Relaxed point defects in TaNaS2 (P-6m2)

Each is one defect in a periodic cell, named by the atoms that it adds and removes. Nearby atoms may have rearranged, and its site needn't be the most stable one. Unless it was free, the lattice is the bulk crystal's, which may come from another functional.

One interstitial He atom (HeNa3S6Ta3), relaxed in r2SCAN with the lattice free:
13
Lattice="-5.1059 -2.9479 0 5.1059 -2.9479 0 0 0 7.1939" pbc="T T T"
S -0.043 -3.984 1.466
S 1.669 -1.053 1.466
S -1.726 -1.036 1.466
Na -1.654 -3.054 3.514
Na 1.669 -2.913 3.514
He -3.437 -2.024 3.514
Na -0.115 -0.106 3.514
S -0.043 -3.984 5.562
S 1.669 -1.053 5.562
S -1.726 -1.036 5.562
Ta -1.739 -3.005 7.111
Ta 1.669 -3.011 7.111
Ta -0.03 -0.057 7.111
